Relaxed structures: Cu3Au(111) on C-ended WC(0001) (tungsten carbide structure)

The metal film is strained to fit the substrate, and the learned potential PET-MAD placed it. DFT then relaxed the substrate's upper half and the film's two nearest planes, with the rest of the film rigid.

The substrate's slab alone (39 C and 39 W atoms), relaxed in r2SCAN+rVV10:
78
Lattice="-7.2667 -7.5518 0 2.9067 -10.0691 0 0 0 26.1581" pbc="T T F"
W -2.907 -15.104 5.5
W -4.36 -12.587 5.5
W -1.454 -12.587 5.5
W -5.814 -10.07 5.5
W -2.907 -10.07 5.5
W 0 -10.07 5.5
W -4.36 -7.552 5.5
W -1.454 -7.552 5.5
W 1.453 -7.552 5.5
W -2.907 -5.035 5.5
W 0 -5.035 5.5
W -1.454 -2.518 5.5
W 0 0 5.5
C -4.36 -15.943 6.859
C -2.907 -13.426 6.859
C -4.36 -10.909 6.859
C -1.454 -10.909 6.859
C 1.453 -10.908 6.859
C -5.814 -8.391 6.859
C -2.907 -8.391 6.859
C 0 -8.391 6.859
C -4.36 -5.874 6.859
C -1.454 -5.874 6.859
C 1.453 -5.874 6.859
C -2.907 -3.357 6.859
C 0 -3.357 6.859
W -2.907 -15.104 8.296
W -4.36 -12.586 8.296
W -1.453 -12.586 8.296
W -5.813 -10.069 8.296
W -2.907 -10.069 8.296
W 0 -10.069 8.296
W -4.36 -7.552 8.296
W -1.453 -7.552 8.296
W 1.453 -7.552 8.296
W -2.907 -5.035 8.296
W 0 -5.035 8.296
W -1.453 -2.517 8.296
W 0 0 8.296
C -4.36 -15.943 9.668
C -2.907 -13.425 9.668
C -4.36 -10.908 9.668
C -1.453 -10.908 9.668
C 1.453 -10.908 9.668
C -5.814 -8.391 9.668
C -2.907 -8.391 9.668
C 0 -8.391 9.668
C -4.36 -5.874 9.668
C -1.453 -5.874 9.668
C 1.453 -5.874 9.668
C -2.907 -3.356 9.668
C 0 -3.356 9.668
W -2.907 -15.104 11.188
W -4.36 -12.586 11.188
W -1.454 -12.586 11.188
W -5.814 -10.069 11.188
W -2.907 -10.069 11.188
W 0 -10.069 11.188
W -4.36 -7.552 11.188
W -1.454 -7.552 11.188
W 1.453 -7.552 11.188
W -2.907 -5.035 11.188
W 0 -5.035 11.188
W -1.454 -2.517 11.188
W 0 0 11.188
C -4.361 -15.943 12.274
C -2.908 -13.425 12.274
C -4.361 -10.908 12.274
C -1.454 -10.908 12.274
C 1.453 -10.908 12.274
C -5.814 -8.391 12.274
C -2.908 -8.391 12.274
C -0.001 -8.391 12.274
C -4.361 -5.873 12.274
C -1.454 -5.873 12.274
C 1.452 -5.873 12.274
C -2.908 -3.356 12.274
C -0.001 -3.356 12.274

The strained film alone (16 Au and 48 Cu atoms), relaxed in r2SCAN+rVV10:
64
Lattice="-7.2667 -7.5518 0 2.9067 -10.0691 0 0 0 26.1581" pbc="T T F"
Au -2.534 -12.399 14.534
Au 1.1 -8.623 14.534
Au -3.987 -7.364 14.534
Au -0.354 -3.588 14.534
Cu -3.635 -16.85 14.627
Cu -1.76 -14.902 14.627
Cu -4.385 -14.253 14.627
Cu -0.002 -13.074 14.627
Cu -5.089 -11.816 14.627
Cu 1.873 -11.126 14.627
Cu -0.752 -10.477 14.627
Cu -3.214 -9.868 14.627
Cu -5.839 -9.219 14.627
Cu -1.455 -8.04 14.627
Cu 0.42 -6.092 14.627
Cu -2.205 -5.443 14.627
Au -3.259 -15.335 16.73
Cu -1.448 -13.442 16.726
Cu -3.978 -12.815 16.726
Au 0.374 -11.559 16.73
Cu -2.171 -10.937 16.727
Au -4.713 -10.3 16.73
Cu 2.185 -9.666 16.726
Cu -0.345 -9.039 16.726
Cu -2.901 -8.407 16.726
Cu -5.432 -7.781 16.726
Cu 1.462 -7.161 16.727
Au -1.079 -6.524 16.73
Cu -3.625 -5.903 16.727
Cu 0.732 -4.631 16.726
Cu -1.798 -4.005 16.726
Cu 0.009 -2.127 16.727
Cu -4.71 -15.752 18.857
Cu -2.893 -13.864 18.857
Au -5.437 -13.235 18.857
Cu -1.077 -11.976 18.857
Cu -3.62 -11.347 18.857
Cu -6.163 -10.717 18.857
Cu 0.74 -10.088 18.857
Au -1.803 -9.459 18.857
Cu -4.347 -8.829 18.857
Au -6.89 -8.2 18.857
Cu 0.013 -7.571 18.857
Cu -2.53 -6.941 18.857
Cu -5.073 -6.312 18.857
Cu -0.713 -5.053 18.857
Au -3.257 -4.424 18.857
Cu -1.44 -2.536 18.857
Cu -3.62 -16.801 21.002
Cu -1.803 -14.913 21.002
Cu -4.347 -14.283 21.002
Cu 0.013 -13.025 21.002
Au -2.53 -12.396 21.002
Cu -5.073 -11.766 21.002
Cu 1.83 -11.137 21.002
Cu -0.713 -10.508 21.002
Cu -3.257 -9.878 21.002
Cu -5.8 -9.249 21.002
Au 1.103 -8.62 21.002
Cu -1.44 -7.99 21.002
Au -3.983 -7.361 21.002
Cu 0.377 -6.102 21.002
Cu -2.167 -5.473 21.002
Au -0.35 -3.585 21.002
